Relaxed structures: R-3m Bi2GeTe4(0001) on Fd-3m C(111)

1 cell of Bi2GeTe4(0001) on 3 of C(111), with [11-20] along [1-21]; the film is strained by +0.6% and +0.6% in the plane and −0.1% along its normal. The learned potential PET-MAD placed the film on the substrate, for up to three pairs of terminations. DFT then relaxed up to 6 Å on each side of the interface, with the rest of the substrate held and the rest of the film rigid, and the same atoms of each slab alone.

The interface (4 Bi, 42 C, 2 Ge, 3 H and 8 Te atoms), relaxed in r2SCAN+rVV10:
59
Lattice="0 4.3586 0 -3.7747 -2.1793 0 0 0 56" pbc="T T F"
H -3.773 0.726 7.466
H -1.257 0.726 7.466
H -2.515 2.905 7.466
C -3.774 0.726 8.566
C -1.258 0.726 8.566
C -2.516 2.905 8.566
C -3.774 -0.727 9.05
C -2.516 1.452 9.05
C -1.258 3.632 9.05
C -2.516 1.452 10.592
C 0 1.452 10.592
C -1.258 3.632 10.592
C -2.516 0 11.105
C -3.774 2.179 11.105
C -1.258 2.179 11.105
C -2.516 0 12.642
C 0 0 12.642
C -1.258 2.179 12.642
C -2.516 -1.453 13.156
C -1.258 0.726 13.156
C 0 2.906 13.156
C -2.516 -1.453 14.697
C -1.258 0.726 14.697
C 0 2.906 14.697
C -1.258 -0.726 15.211
C -2.516 1.453 15.211
C 0 1.453 15.211
C -1.258 -0.726 16.752
C -2.516 1.453 16.752
C 0 1.453 16.752
C -2.516 0 17.265
C 0 0 17.265
C -1.258 2.179 17.265
C -2.514 -0.002 18.813
C 0 0.004 18.814
C -1.262 2.178 18.813
C -2.517 -1.453 19.325
C -1.259 0.727 19.325
C 0 2.906 19.291
C -0.001 2.904 20.819
C -2.517 -1.453 20.956
C -1.258 0.725 20.981
C -3.772 -0.695 21.331
C -2.548 1.437 21.34
C -1.229 3.611 21.338
Te -3.736 0.769 23.431
Bi -1.233 0.75 25.242
Te -2.471 2.9 27.325
Ge -3.751 0.689 28.933
Te -1.233 0.689 30.581
Bi -2.493 2.867 32.668
Te -3.749 0.69 34.399
Te -1.232 0.689 37.537
Bi -2.492 2.869 39.272
Te -3.749 0.69 41.358
Ge -1.235 0.689 43.012
Te -2.488 2.872 44.639
Bi -3.747 0.69 46.735
Te -1.23 0.692 48.463

The slab of Fd-3m C(111) alone (42 C and 3 H atoms), relaxed in r2SCAN+rVV10:
45
Lattice="0 4.3586 0 -3.7747 -2.1793 0 0 0 28" pbc="T T F"
H -3.773 0.726 7.023
H -1.257 0.726 7.023
H -2.515 2.905 7.023
C -3.774 0.726 8.123
C -1.258 0.726 8.123
C -2.516 2.905 8.123
C -3.774 -0.727 8.607
C -2.516 1.452 8.607
C -1.258 3.632 8.607
C -2.516 1.452 10.149
C 0 1.452 10.149
C -1.258 3.632 10.149
C -2.516 0 10.662
C -3.774 2.179 10.662
C -1.258 2.179 10.662
C -2.516 0 12.199
C 0 0 12.199
C -1.258 2.179 12.199
C -2.516 -1.453 12.713
C -1.258 0.726 12.713
C 0 2.906 12.713
C -2.516 -1.453 14.254
C -1.258 0.726 14.254
C 0 2.906 14.254
C -1.258 -0.726 14.768
C -2.516 1.453 14.768
C 0 1.453 14.768
C -1.258 -0.726 16.309
C -2.516 1.453 16.309
C 0 1.453 16.309
C -2.516 0 16.823
C 0 0 16.823
C -1.258 2.179 16.823
C -3.774 -2.173 18.379
C -2.517 0.008 18.38
C -1.26 2.186 18.378
C -2.516 -1.446 18.864
C -1.257 0.733 18.862
C -0.001 2.912 18.862
C -3.768 0.714 20.549
C -1.245 0.711 20.55
C -2.509 2.887 20.551
C -3.762 -0.74 20.817
C -2.504 1.433 20.816
C -1.25 3.616 20.817

The strained slab of R-3m Bi2GeTe4(0001) alone (4 Bi, 2 Ge and 8 Te atoms), relaxed in r2SCAN+rVV10:
14
Lattice="0 4.3586 0 -3.7747 -2.1793 0 0 0 38.4" pbc="T T F"
Te -3.755 0.732 6.705
Bi -1.249 0.715 8.433
Te -2.497 2.91 10.513
Ge -3.767 0.716 12.162
Te -1.248 0.716 13.81
Bi -2.509 2.894 15.897
Te -3.764 0.717 17.628
Te -1.247 0.716 20.766
Bi -2.507 2.897 22.501
Te -3.764 0.717 24.587
Ge -1.25 0.716 26.241
Te -2.504 2.899 27.868
Bi -3.762 0.717 29.964
Te -1.245 0.719 31.692
